Relaxed point defects in Se3Ca4Sb2Al2 (R-3m)

Each is one defect in a periodic cell, named by the atoms that it adds and removes. Nearby atoms may have rearranged, and its site needn't be the most stable one. Unless it was free, the lattice is the bulk crystal's, which may come from another functional.

One Al vacancy (Al13Ca28Sb14Se21, charge -1), relaxed in r2SCAN:
76
Lattice="-8.5061 -7.3665 0 2.1265 -11.0497 0 0 -2.4555 19.1153" pbc="T T T"
Se -4.247 -14.738 0.019
Se -2.124 -11.05 0.016
Se -6.373 -11.042 0.026
Se -4.247 -7.372 0.008
Se 0.001 -7.366 0.016
Se -2.127 -3.678 0.027
Se 0.001 -0.007 0.008
Ca -6.366 -13.506 1.746
Ca 0.002 -9.818 1.744
Ca -6.378 -6.149 1.743
Ca -2.13 -13.5 1.76
Ca -4.246 -9.823 1.775
Ca -2.12 -6.151 1.755
Ca 0.013 -2.452 1.76
Se -6.373 -15.963 3.447
Se -4.254 -12.288 3.488
Se 0.013 -12.256 3.466
Se -6.376 -8.591 3.483
Se -2.109 -8.598 3.483
Se -4.267 -4.923 3.459
Se 0.028 -4.931 3.467
Ca -2.116 -3.69 5.147
Ca -6.36 -18.388 5.22
Ca -4.272 -14.747 5.218
Ca -6.371 -11.099 5.235
Ca -2.072 -11.031 5.227
Ca 0.031 -7.393 5.217
Ca -4.292 -7.337 5.227
Sb -2.119 -13.508 7.201
Sb -4.241 -9.819 7.18
Sb -2.113 -6.148 7.201
Sb 0.003 -2.455 7.203
Sb -4.406 -17.082 7.461
Sb -6.381 -13.728 7.512
Sb 0.189 -9.717 7.502
Al -4.286 -12.264 8.295
Al -0.024 -12.257 8.312
Al -6.361 -8.564 8.295
Al -2.115 -8.614 8.312
Al -4.251 -4.931 8.302
Al 0.017 -4.896 8.314
Al -6.374 -15.967 9.559
Al -2.138 -15.94 10.842
Al -4.223 -12.302 10.838
Al -6.395 -8.606 10.838
Al 0.039 -12.292 10.856
Al -2.12 -8.574 10.853
Al -0.012 -4.943 10.858
Sb -6.376 -18.188 11.631
Sb -4.442 -14.838 11.65
Sb 0.163 -7.475 11.688
Sb -6.376 -11.05 11.944
Sb -2.127 -11.05 11.948
Sb -4.262 -7.359 11.95
Sb -2.135 -3.687 11.968
Ca -4.282 -17.162 13.929
Ca -6.391 -13.534 13.926
Ca -2.176 -13.526 13.921
Ca 0.025 -9.809 13.928
Ca -2.084 -6.169 13.921
Ca -0.002 -2.409 13.916
Ca -4.258 -9.817 14.003
Se -6.382 -15.958 15.7
Se -2.138 -15.958 15.667
Se -4.259 -12.301 15.686
Se 0.005 -12.269 15.66
Se -6.402 -8.575 15.683
Se -2.105 -8.583 15.689
Se 0.003 -4.916 15.665
Ca -6.387 -18.415 17.401
Ca -4.251 -14.74 17.406
Ca 0.001 -14.734 17.376
Ca -6.386 -11.054 17.39
Ca -2.116 -11.054 17.39
Ca -4.252 -7.356 17.394
Ca 0.005 -7.359 17.408

One Al vacancy (Al13Ca28Sb14Se21, charge -3), relaxed in r2SCAN:
76
Lattice="-8.5061 -7.3665 0 2.1265 -11.0497 0 0 -2.4555 19.1153" pbc="T T T"
Se -2.127 -11.05 -0.001
Se -6.374 -11.049 0.002
Se -4.253 -7.369 -0.001
Se 0.002 -7.363 0.001
Ca -6.37 -13.501 1.731
Ca -2.13 -13.502 1.736
Ca -0.006 -9.816 1.73
Ca -6.378 -6.151 1.724
Ca -2.125 -6.144 1.733
Ca 0.008 -2.452 1.736
Ca -4.25 -9.82 1.751
Se -6.375 -15.962 3.386
Se -4.24 -12.277 3.417
Se 0.007 -12.272 3.408
Se -6.38 -8.598 3.416
Se -2.126 -8.586 3.422
Se -4.256 -4.913 3.407
Se 0.007 -4.917 3.407
Ca -2.119 -3.687 5.131
Ca -6.366 -18.384 5.187
Ca -4.282 -14.743 5.185
Ca -6.369 -11.11 5.209
Ca -2.073 -11.018 5.208
Ca 0.041 -7.395 5.19
Ca -4.296 -7.341 5.206
Sb -2.123 -13.522 7.18
Sb -4.25 -9.82 7.182
Sb -2.101 -6.137 7.185
Sb -0.008 -2.447 7.182
Sb -4.342 -17.125 7.271
Sb -6.377 -13.622 7.274
Sb 0.113 -9.765 7.283
Al -4.3 -12.288 8.27
Al -0.03 -12.229 8.287
Al -2.09 -8.619 8.273
Al -6.38 -8.54 8.275
Al -4.278 -4.947 8.285
Al 0.051 -4.905 8.285
Al -6.38 -15.962 9.538
Al -2.164 -15.935 10.842
Al -4.222 -12.328 10.826
Al 0.051 -12.266 10.844
Al -6.432 -8.598 10.832
Al -2.097 -8.559 10.83
Al 0.004 -4.966 10.842
Sb -6.382 -18.291 11.835
Sb -4.368 -14.789 11.829
Sb 0.093 -7.431 11.84
Sb -6.369 -11.059 11.931
Sb -2.128 -11.034 11.931
Sb -4.275 -7.369 11.925
Sb -2.128 -3.684 11.926
Ca -4.293 -17.159 13.921
Ca -6.392 -13.538 13.925
Ca -2.18 -13.54 13.902
Ca 0.029 -9.811 13.925
Ca -2.082 -6.165 13.904
Ca -0.008 -2.394 13.898
Ca -4.26 -9.817 13.979
Se -6.384 -15.961 15.725
Se -2.126 -15.969 15.693
Se -4.258 -12.281 15.705
Se -0.012 -12.278 15.693
Se -6.387 -8.589 15.704
Se -2.124 -8.594 15.706
Se 0.001 -4.907 15.696
Ca -6.389 -18.421 17.382
Ca -4.247 -14.738 17.381
Ca -0.003 -14.734 17.361
Ca -6.388 -11.053 17.376
Ca -2.121 -11.053 17.377
Ca -4.254 -7.361 17.379
Ca -0.002 -7.355 17.387
Se -4.254 -17.192 19.113
Se 2.12 -13.506 19.111
Se -2.126 -6.135 19.113

One Al vacancy (Al13Ca28Sb14Se21, charge -2, atomic moments summing to 0.4 μB), relaxed in r2SCAN:
76
Lattice="-8.5061 -7.3665 0 2.1265 -11.0497 0 0 -2.4555 19.1153" pbc="T T T"
Se -4.252 -14.736 -0.002
Se -6.375 -11.047 0.005
Se -2.128 -3.68 0.005
Ca -6.369 -13.503 1.732
Ca -2.13 -13.5 1.74
Ca -0.005 -9.817 1.729
Ca -6.378 -6.152 1.725
Ca -2.126 -6.149 1.736
Ca 0.009 -2.451 1.74
Ca -4.25 -9.818 1.756
Se -6.375 -15.964 3.409
Se -4.246 -12.28 3.448
Se 0.01 -12.263 3.433
Se -6.382 -8.596 3.448
Se -2.119 -8.589 3.448
Se -4.263 -4.916 3.427
Se 0.014 -4.924 3.43
Ca -2.119 -3.688 5.133
Ca -6.365 -18.383 5.201
Ca -4.282 -14.744 5.197
Ca -6.373 -11.121 5.225
Ca -2.062 -11.017 5.22
Ca 0.038 -7.394 5.2
Ca -4.303 -7.333 5.216
Sb -2.124 -13.516 7.181
Sb -4.247 -9.818 7.166
Sb -2.105 -6.142 7.184
Sb -0.004 -2.447 7.183
Sb -4.381 -17.101 7.372
Sb -6.379 -13.685 7.405
Sb 0.159 -9.737 7.4
Al -4.292 -12.27 8.274
Al -0.031 -12.247 8.292
Al -6.37 -8.555 8.278
Al -2.106 -8.616 8.284
Al -4.262 -4.94 8.285
Al 0.032 -4.895 8.292
Al -6.378 -15.961 9.542
Al -2.147 -15.936 10.831
Al -4.22 -12.309 10.821
Al 0.04 -12.285 10.838
Al -6.413 -8.608 10.826
Al -2.114 -8.565 10.83
Al -0.008 -4.95 10.839
Sb -6.382 -18.233 11.705
Sb -4.411 -14.816 11.712
Sb 0.131 -7.454 11.741
Sb -6.372 -11.058 11.93
Sb -2.127 -11.04 11.931
Sb -4.272 -7.362 11.928
Sb -2.132 -3.686 11.945
Ca -4.293 -17.16 13.91
Ca -6.393 -13.54 13.912
Ca -2.191 -13.54 13.891
Ca 0.031 -9.811 13.913
Ca -2.075 -6.172 13.896
Ca -0.007 -2.382 13.884
Ca -4.259 -9.816 13.978
Se -6.384 -15.958 15.703
Se -2.135 -15.966 15.664
Se -4.261 -12.292 15.679
Se -0.008 -12.274 15.663
Se -6.393 -8.582 15.681
Se -2.114 -8.591 15.684
Se 0.004 -4.909 15.664
Ca -6.39 -18.419 17.378
Ca -4.248 -14.738 17.382
Ca -0.003 -14.737 17.354
Ca -6.388 -11.055 17.372
Ca -2.122 -11.055 17.372
Ca -4.252 -7.358 17.374
Ca -0.002 -7.354 17.386
Se -2.126 -13.506 19.113
Se -4.252 -9.825 19.107
Se 0 -9.82 19.113
Se -0.005 -2.458 19.107

One Sb vacancy (Al14Ca28Sb13Se21, charge +1), loosely relaxed in r2SCAN:
76
Lattice="-8.5061 -7.3665 0 2.1265 -11.0497 0 0 -2.4555 19.1153" pbc="T T T"
Ca -6.376 -13.509 1.697
Ca -2.121 -13.502 1.698
Ca -4.253 -9.823 1.695
Ca 0.005 -9.825 1.7
Ca -6.377 -6.137 1.7
Ca -2.124 -6.14 1.697
Ca 0.002 -2.455 1.7
Se -6.37 -15.955 3.401
Se -4.25 -12.275 3.422
Se -0.006 -12.271 3.407
Se -6.375 -8.603 3.398
Se -2.13 -8.6 3.404
Se -4.248 -4.903 3.404
Se 0.006 -4.91 3.403
Ca -6.373 -18.415 5.076
Ca -4.233 -14.723 5.094
Ca -6.376 -11.062 5.095
Ca -2.146 -11.038 5.103
Ca -4.248 -7.372 5.073
Ca 0.004 -7.358 5.07
Ca -2.126 -3.676 5.081
Sb -4.233 -17.173 7.142
Sb -0.024 -9.808 7.142
Sb -6.371 -13.565 7.233
Sb -2.13 -6.134 7.165
Sb 0.015 -2.462 7.155
Sb -2.07 -13.451 7.265
Sb -4.339 -9.778 7.273
Al -6.39 -16.042 8.287
Al -4.265 -12.257 8.281
Al 0.087 -12.211 8.305
Al -2.156 -8.577 8.286
Al -4.253 -4.884 8.287
Al -0.002 -4.916 8.27
Al -6.488 -8.507 8.367
Al -6.359 -16.364 10.85
Al -2.098 -15.901 10.83
Al -4.286 -12.291 10.818
Al -2.176 -8.629 10.829
Al 0.068 -4.961 10.811
Al 0.365 -12.116 10.874
Al -6.804 -8.298 10.943
Sb -4.345 -14.825 11.915
Sb -2.019 -11.126 11.891
Sb -6.409 -10.949 11.913
Sb 0.061 -7.497 11.892
Sb -4.339 -7.332 11.922
Sb -2.03 -3.627 11.907
Ca -6.389 -13.51 14.012
Ca -2.122 -13.531 14.004
Ca -4.239 -9.826 13.995
Ca -2.116 -6.155 13.988
Ca -4.18 -17.159 14.08
Ca -0.073 -9.803 14.074
Ca 0.018 -2.542 14.071
Se -6.385 -15.998 15.665
Se -2.1 -15.959 15.706
Se -4.248 -12.284 15.678
Se 0.028 -12.275 15.664
Se -6.394 -8.588 15.672
Se -2.14 -8.591 15.7
Se 0 -4.937 15.706
Ca -6.376 -18.423 17.417
Ca -4.252 -14.732 17.408
Ca 0.009 -14.735 17.423
Ca -6.368 -11.057 17.412
Ca -2.129 -11.061 17.41
Ca -4.253 -7.368 17.422
Ca 0.003 -7.379 17.422
Se -4.249 -17.185 19.104
Se -6.375 -13.512 19.098
Se -2.124 -13.506 19.099
Se -8.498 -9.826 19.105
Se -4.252 -9.823 19.101
Se -0.001 -9.828 19.104
Se -2.123 -6.143 19.107

One Sb vacancy (Al14Ca28Sb13Se21, charge -1), relaxed in r2SCAN:
76
Lattice="-8.5061 -7.3665 0 2.1265 -11.0497 0 0 -2.4555 19.1153" pbc="T T T"
Ca -6.372 -13.508 1.7
Ca -2.12 -13.504 1.699
Ca -4.253 -9.827 1.696
Ca 0.007 -9.824 1.694
Ca -6.374 -6.139 1.701
Ca -2.12 -6.135 1.697
Ca 0.008 -2.455 1.697
Se -6.364 -15.96 3.388
Se -4.256 -12.285 3.426
Se 0.008 -12.279 3.396
Se -6.372 -8.617 3.403
Se -2.124 -8.602 3.391
Se -4.242 -4.906 3.406
Se 0.016 -4.91 3.42
Ca -6.359 -18.419 5.119
Ca -4.229 -14.732 5.149
Ca -2.123 -11.053 5.131
Ca -4.247 -7.38 5.114
Ca 0.011 -7.376 5.109
Ca -2.113 -3.674 5.137
Ca -6.377 -11.088 5.181
Sb 0.018 -9.824 7.15
Sb -4.233 -17.182 7.166
Sb -4.28 -9.821 7.205
Sb -2.124 -6.146 7.177
Sb 0.022 -2.432 7.235
Sb -6.388 -13.686 7.331
Sb -2.064 -13.467 7.255
Al -4.283 -12.294 8.282
Al -2.118 -8.614 8.291
Al -4.252 -4.895 8.311
Al 0.009 -4.918 8.305
Al 0.047 -12.2 8.436
Al -6.374 -8.539 8.411
Al -6.379 -16.191 8.56
Al -4.401 -12.308 10.817
Al -2.102 -8.586 10.842
Al -2.108 -15.823 10.863
Al 0.004 -4.918 10.853
Al -6.343 -17.158 11.048
Al 0.238 -11.801 11.023
Al -6.58 -8.132 10.977
Sb -4.454 -14.891 11.825
Sb 0.131 -7.483 11.822
Sb -2.244 -11.081 11.909
Sb -6.444 -10.875 11.893
Sb -4.176 -7.278 11.913
Sb -2.055 -3.474 11.876
Ca -4.189 -17.174 13.934
Ca -6.398 -13.485 13.934
Ca -2.182 -13.534 13.925
Ca -0.086 -9.811 13.905
Ca -2.056 -6.107 13.898
Ca -4.27 -9.776 13.961
Ca -0.008 -2.448 13.987
Se -6.389 -15.99 15.632
Se -0.002 -12.253 15.646
Se -2.11 -15.953 15.67
Se -4.266 -12.269 15.674
Se -6.406 -8.561 15.665
Se -2.128 -8.575 15.675
Se 0.008 -4.891 15.683
Ca -6.391 -18.4 17.368
Ca -4.258 -14.736 17.354
Ca -0.003 -14.721 17.367
Ca -6.374 -11.042 17.379
Ca -2.129 -11.044 17.364
Ca -4.247 -7.351 17.37
Ca 0.007 -7.372 17.362
Se -4.249 -17.183 19.093
Se -6.376 -13.513 19.086
Se -2.128 -13.504 19.089
Se -8.502 -9.816 19.09
Se -4.251 -9.814 19.092
Se -0.001 -9.818 19.096
Se -2.119 -6.134 19.092

One Sb vacancy (Al14Ca28Sb13Se21, charge -3), loosely relaxed in r2SCAN:
76
Lattice="-8.5061 -7.3665 0 2.1265 -11.0497 0 0 -2.4555 19.1153" pbc="T T T"
Ca -6.375 -13.483 1.69
Ca -2.128 -13.482 1.698
Ca -4.252 -9.8 1.706
Ca 0 -9.796 1.688
Ca -6.376 -6.128 1.694
Ca -2.124 -6.124 1.693
Ca 0.013 -2.433 1.697
Se -6.375 -15.953 3.379
Se -4.262 -12.278 3.422
Se 0.009 -12.262 3.389
Se -6.378 -8.602 3.417
Se -2.12 -8.584 3.408
Se -4.255 -4.911 3.398
Se 0.02 -4.918 3.416
Ca -2.115 -3.69 5.129
Ca -6.365 -18.416 5.161
Ca -4.27 -14.752 5.166
Ca -6.377 -11.12 5.221
Ca -2.089 -11.05 5.167
Ca -4.275 -7.373 5.172
Ca 0.021 -7.394 5.172
Sb -2.122 -13.529 7.145
Sb -4.303 -17.183 7.241
Sb -4.249 -9.861 7.166
Sb 0.067 -9.832 7.244
Sb -2.122 -6.158 7.172
Sb 0.008 -2.472 7.19
Sb -6.384 -13.796 7.452
Al -4.288 -12.327 8.292
Al -6.355 -8.596 8.348
Al -2.111 -8.633 8.304
Al -4.271 -4.927 8.303
Al 0.03 -4.941 8.316
Al -0.04 -12.296 8.359
Al -6.386 -16.381 9.073
Al -4.235 -12.285 10.841
Al -2.149 -15.859 10.859
Al 0.213 -12.068 10.908
Al -2.091 -8.526 10.859
Al -6.59 -8.39 10.898
Al -0.009 -4.913 10.871
Al -6.379 -17.768 11.54
Sb -4.378 -14.768 11.823
Sb 0.118 -7.409 11.809
Sb -6.377 -10.964 11.861
Sb -2.143 -11.005 11.908
Sb -4.256 -7.311 11.882
Sb -2.113 -3.576 11.888
Ca -0.004 -2.036 13.621
Ca -2.062 -6.081 13.842
Ca -4.275 -17.108 13.88
Ca -6.407 -13.456 13.882
Ca -2.183 -13.484 13.862
Ca -4.256 -9.754 13.913
Ca 0.02 -9.758 13.873
Se 0.006 -12.206 15.629
Se -6.391 -8.517 15.644
Se 0.006 -4.837 15.638
Se -6.381 -15.88 15.717
Se -2.123 -15.903 15.664
Se -4.258 -12.224 15.668
Se -2.122 -8.532 15.671
Ca -6.388 -18.358 17.322
Ca -4.25 -14.686 17.34
Ca 0.022 -14.681 17.291
Ca -6.401 -10.999 17.305
Ca -2.121 -11.001 17.325
Ca -4.25 -7.307 17.328
Ca 0.002 -7.294 17.332
Se -6.378 -20.833 19.083
Se -4.25 -17.159 19.094
Se -6.374 -13.46 19.102
Se -2.12 -13.469 19.089
Se -4.255 -9.789 19.081
Se -0.002 -9.786 19.089
Se -2.125 -6.096 19.102

One Sb vacancy (Al14Ca28Sb13Se21, charge -2, atomic moments summing to 0.3 μB), loosely relaxed in r2SCAN:
76
Lattice="-8.5061 -7.3665 0 2.1265 -11.0497 0 0 -2.4555 19.1153" pbc="T T T"
Ca -6.371 -13.499 1.696
Ca -2.123 -13.496 1.699
Ca -4.253 -9.818 1.701
Ca 0.005 -9.815 1.693
Ca -6.374 -6.134 1.699
Ca -2.121 -6.131 1.699
Ca 0.01 -2.447 1.698
Se -6.367 -15.957 3.385
Se -4.259 -12.284 3.424
Se 0.009 -12.273 3.395
Se -6.375 -8.611 3.409
Se -2.122 -8.595 3.398
Se -4.245 -4.909 3.401
Se 0.018 -4.914 3.418
Ca -6.359 -18.417 5.14
Ca -2.109 -11.055 5.148
Ca -4.257 -7.378 5.139
Ca 0.014 -7.384 5.136
Ca -2.114 -3.682 5.141
Ca -4.243 -14.742 5.159
Ca -6.379 -11.101 5.201
Sb -4.26 -17.182 7.201
Sb -2.094 -13.496 7.201
Sb -4.269 -9.838 7.183
Sb 0.037 -9.831 7.182
Sb -2.121 -6.152 7.179
Sb 0.016 -2.444 7.219
Sb -6.385 -13.74 7.384
Al -4.285 -12.307 8.288
Al -2.116 -8.626 8.3
Al -4.257 -4.905 8.315
Al 0.019 -4.924 8.313
Al 0.002 -12.246 8.413
Al -6.363 -8.565 8.398
Al -6.386 -16.263 8.759
Al -4.327 -12.299 10.833
Al -2.118 -15.828 10.871
Al -2.095 -8.555 10.856
Al -0.01 -4.907 10.866
Al 0.237 -11.894 10.982
Al -6.603 -8.225 10.958
Al -6.358 -17.354 11.261
Sb -4.42 -14.835 11.818
Sb 0.121 -7.435 11.817
Sb -2.204 -11.041 11.909
Sb -6.414 -10.906 11.872
Sb -4.215 -7.288 11.898
Sb -2.078 -3.5 11.882
Ca -4.257 -17.154 13.883
Ca -6.396 -13.479 13.9
Ca -2.192 -13.516 13.887
Ca -4.259 -9.763 13.936
Ca -0.008 -9.799 13.852
Ca -2.062 -6.095 13.861
Ca -0.003 -2.372 13.899
Se 0.005 -12.239 15.635
Se -6.387 -15.94 15.676
Se -2.125 -15.938 15.659
Se -4.266 -12.251 15.671
Se -2.115 -8.561 15.664
Se -6.402 -8.546 15.655
Se 0.009 -4.855 15.658
Ca -6.391 -18.38 17.35
Ca -4.257 -14.72 17.343
Ca -0.003 -14.708 17.337
Ca -2.124 -11.025 17.34
Ca -4.243 -7.335 17.343
Ca 0.006 -7.345 17.341
Ca -6.377 -11.025 17.355
Se -6.376 -20.855 19.086
Se -4.246 -17.175 19.092
Se -6.377 -13.491 19.094
Se -2.126 -13.489 19.088
Se -4.249 -9.804 19.088
Se -0.004 -9.805 19.093
Se -2.12 -6.121 19.094

One Se vacancy (Al14Ca28Sb14Se20, charge +1, atomic moments summing to 0.2 μB), relaxed in r2SCAN:
76
Lattice="-8.5061 -7.3665 0 2.1265 -11.0497 0 0 -2.4555 19.1153" pbc="T T T"
Se -6.378 -18.39 0.033
Se -4.272 -14.742 0.031
Se 0.021 -7.375 0.03
Se -2.125 -3.682 -0.002
Ca -6.378 -13.424 1.646
Ca -0.067 -9.86 1.644
Ca -6.311 -6.175 1.647
Ca -2.129 -13.515 1.692
Ca -4.253 -9.819 1.692
Ca -2.113 -6.136 1.692
Ca -0.006 -2.445 1.69
Se -4.261 -12.294 3.397
Se 0.016 -12.259 3.399
Se -6.39 -8.578 3.396
Se -2.105 -8.596 3.397
Se -4.267 -4.908 3.4
Se 0.015 -4.927 3.399
Ca -6.374 -18.513 5.147
Ca -4.164 -14.689 5.147
Ca -6.368 -11.059 5.089
Ca -2.114 -11.043 5.088
Ca -4.26 -7.368 5.086
Ca -0.074 -7.323 5.143
Ca -2.119 -3.685 5.09
Sb -4.272 -17.18 7.138
Sb -6.374 -13.528 7.136
Sb -4.247 -9.822 7.148
Sb 0.026 -9.809 7.138
Sb -2.101 -13.487 7.185
Sb -2.148 -6.133 7.182
Sb 0.008 -2.483 7.185
Al -6.384 -15.952 8.299
Al -4.267 -12.265 8.272
Al 0.018 -12.25 8.291
Al -6.374 -8.583 8.273
Al -2.127 -8.598 8.274
Al -4.287 -4.895 8.289
Al 0.001 -4.936 8.289
Al -6.372 -15.965 10.848
Al -2.131 -15.967 10.837
Al -4.254 -12.287 10.824
Al 0.011 -12.27 10.839
Al -6.371 -8.592 10.825
Al -2.116 -8.604 10.827
Al 0.015 -4.932 10.837
Sb -2.134 -11.052 11.939
Sb -6.383 -11.043 11.938
Sb -4.251 -7.366 11.942
Sb -2.125 -3.681 11.922
Sb -6.375 -18.414 11.952
Sb -4.255 -14.726 11.955
Sb -0.005 -7.373 11.957
Ca -4.256 -17.185 14.027
Ca -6.386 -13.5 14.028
Ca -2.125 -13.503 14.025
Ca -4.257 -9.817 14.027
Ca -0.004 -9.824 14.027
Ca -2.131 -6.134 14.024
Ca -0.004 -2.451 14.023
Se -6.384 -15.96 15.716
Se -2.128 -15.96 15.719
Se -4.255 -12.274 15.714
Se 0.001 -12.278 15.715
Se -6.381 -8.59 15.717
Se -2.127 -8.593 15.72
Se -0.004 -4.903 15.719
Ca -6.38 -18.414 17.41
Ca -4.26 -14.734 17.394
Ca 0.001 -14.733 17.405
Ca -2.122 -11.051 17.396
Ca -6.38 -11.04 17.396
Ca -4.253 -7.361 17.403
Ca -0.004 -7.365 17.4
Se -6.381 -13.487 19.107
Se -2.141 -13.514 19.109
Se -4.237 -9.826 19.11

One interstitial Ca atom (Al14Ca29Sb14Se21, charge +2), relaxed in r2SCAN:
78
Lattice="-8.5061 -7.3665 0 2.1265 -11.0497 0 0 -2.4555 19.1153" pbc="T T T"
Se -4.254 -14.736 -0.001
Se -6.378 -11.05 0.002
Se -2.13 -11.051 0
Se 2.125 -11.047 -0.002
Se -4.253 -7.369 0.002
Se 0.004 -7.367 -0.002
Se -2.125 -3.684 -0.001
Ca -6.374 -13.503 1.669
Ca -2.126 -13.508 1.664
Ca -4.252 -9.822 1.675
Ca -0.005 -9.821 1.666
Ca -6.379 -6.146 1.668
Ca -2.121 -6.14 1.665
Ca -0.001 -2.453 1.664
Se -6.378 -15.964 3.375
Se -4.243 -12.286 3.387
Se -0.014 -12.282 3.386
Se -6.387 -8.599 3.388
Se -2.12 -8.587 3.389
Se -4.24 -4.926 3.384
Se 0.01 -4.895 3.383
Ca -6.412 -18.428 4.98
Ca -4.225 -14.764 4.978
Ca -6.355 -11.047 5.02
Ca -2.138 -11.039 5.019
Ca -4.254 -7.388 5.021
Ca 0.015 -7.33 4.979
Ca -2.122 -3.688 5.008
Sb -4.351 -17.265 7.103
Sb -6.264 -13.555 7.102
Sb -4.245 -9.822 7.13
Sb -0.011 -9.701 7.104
Sb -2.125 -13.502 7.16
Sb -2.13 -6.149 7.158
Sb 0.011 -2.466 7.157
Al 0 -12.025 8.236
Al -4.48 -5.025 8.236
Al 0.207 -5.038 8.232
Al -6.385 -15.955 8.323
Al -4.234 -12.233 8.304
Al -6.365 -8.634 8.302
Al -2.176 -8.582 8.306
Ca -2.13 -3.682 9.112
Al -4.238 -12.276 10.847
Al -6.373 -8.613 10.845
Al -2.129 -8.599 10.849
Al -6.374 -15.966 10.869
Al -2.215 -16.022 10.898
Al 0.003 -12.18 10.899
Al 0.095 -4.972 10.894
Sb -6.359 -18.41 11.974
Sb -4.273 -14.711 11.978
Sb -6.361 -11.046 11.982
Sb -2.144 -11.033 11.988
Sb -4.263 -7.39 11.984
Sb -0.009 -7.389 11.98
Sb -2.134 -3.685 12.045
Ca -4.253 -17.175 14.09
Ca -6.396 -13.505 14.092
Ca -2.166 -13.484 14.114
Ca -4.257 -9.822 14.103
Ca 0.005 -9.832 14.091
Ca -2.133 -6.181 14.116
Ca 0.032 -2.435 14.112
Se -6.382 -15.959 15.73
Se -2.124 -15.957 15.725
Se -4.267 -12.274 15.736
Se -0.003 -12.286 15.723
Se -6.373 -8.586 15.737
Se -2.125 -8.607 15.738
Se -0.009 -4.907 15.724
Ca -6.382 -18.415 17.432
Ca -4.256 -14.734 17.435
Ca -0.002 -14.734 17.435
Ca -6.383 -11.051 17.441
Ca -2.128 -11.054 17.441
Ca -4.251 -7.365 17.44
Ca 0.003 -7.366 17.437

One interstitial Al atom (Al15Ca28Sb14Se21, charge +3), relaxed in r2SCAN:
78
Lattice="-8.5061 -7.3665 0 2.1265 -11.0497 0 0 -2.4555 19.1153" pbc="T T T"
Ca -6.369 -13.501 1.635
Ca -2.127 -13.512 1.638
Ca -0.011 -9.817 1.642
Ca -6.378 -6.153 1.639
Ca -2.121 -6.142 1.636
Ca -0.002 -2.453 1.64
Ca -4.253 -9.82 1.658
Se -6.376 -15.96 3.352
Se -4.228 -12.293 3.393
Se -0.024 -12.284 3.38
Se -6.404 -8.609 3.4
Se -2.124 -8.563 3.402
Se -4.232 -4.932 3.377
Se 0.011 -4.891 3.38
Ca -4.221 -14.79 4.948
Ca -6.439 -18.412 4.955
Ca -6.347 -11.069 5.007
Ca -2.128 -11.02 5.002
Ca -4.28 -7.383 5.007
Ca 0.045 -7.32 4.959
Ca -2.124 -3.683 4.967
Sb -4.365 -17.28 7.063
Sb -6.226 -13.556 7.087
Sb -4.251 -9.818 7.125
Sb -0.029 -9.688 7.06
Sb -2.081 -13.534 7.276
Sb -2.12 -6.07 7.27
Sb -0.044 -2.488 7.262
Al -6.391 -15.963 8.297
Al -4.237 -12.217 8.338
Al -0.015 -11.996 8.283
Al -6.36 -8.621 8.332
Al -2.18 -8.585 8.336
Al -4.51 -5.029 8.275
Al 0.246 -5.034 8.273
Al -2.119 -3.693 8.869
Al -2.275 -16.064 10.827
Al -6.376 -15.976 10.842
Al 0.002 -12.102 10.832
Al 0.16 -5.005 10.828
Al -4.244 -12.27 10.867
Al -6.367 -8.604 10.864
Al -2.129 -8.611 10.867
Sb -2.133 -3.685 11.574
Sb -6.359 -18.408 11.97
Sb -4.281 -14.719 11.953
Sb -6.364 -11.038 11.983
Sb -2.143 -11.042 11.998
Sb -4.255 -7.389 11.987
Sb -0.004 -7.392 11.96
Ca -4.254 -17.173 14.087
Ca -6.399 -13.51 14.083
Ca -2.191 -13.482 14.066
Ca -4.258 -9.824 14.107
Ca 0.011 -9.834 14.086
Ca -2.126 -6.207 14.067
Ca 0.055 -2.423 14.069
Se -6.381 -15.958 15.716
Se -2.099 -15.946 15.66
Se -4.266 -12.284 15.712
Se -0.005 -12.317 15.656
Se -6.376 -8.588 15.717
Se -2.122 -8.604 15.715
Se -0.031 -4.897 15.659
Ca -6.384 -18.42 17.41
Ca -4.252 -14.736 17.416
Ca -0.002 -14.735 17.406
Ca -6.388 -11.051 17.419
Ca -2.127 -11.063 17.417
Ca -4.245 -7.365 17.419
Ca 0 -7.364 17.418
Se -4.248 -17.195 19.09
Se -6.378 -13.501 19.097
Se -2.13 -13.507 19.101
Se 2.119 -13.505 19.095
Se -4.254 -9.828 19.098
Se 0.002 -9.828 19.09
Se -2.125 -6.137 19.093
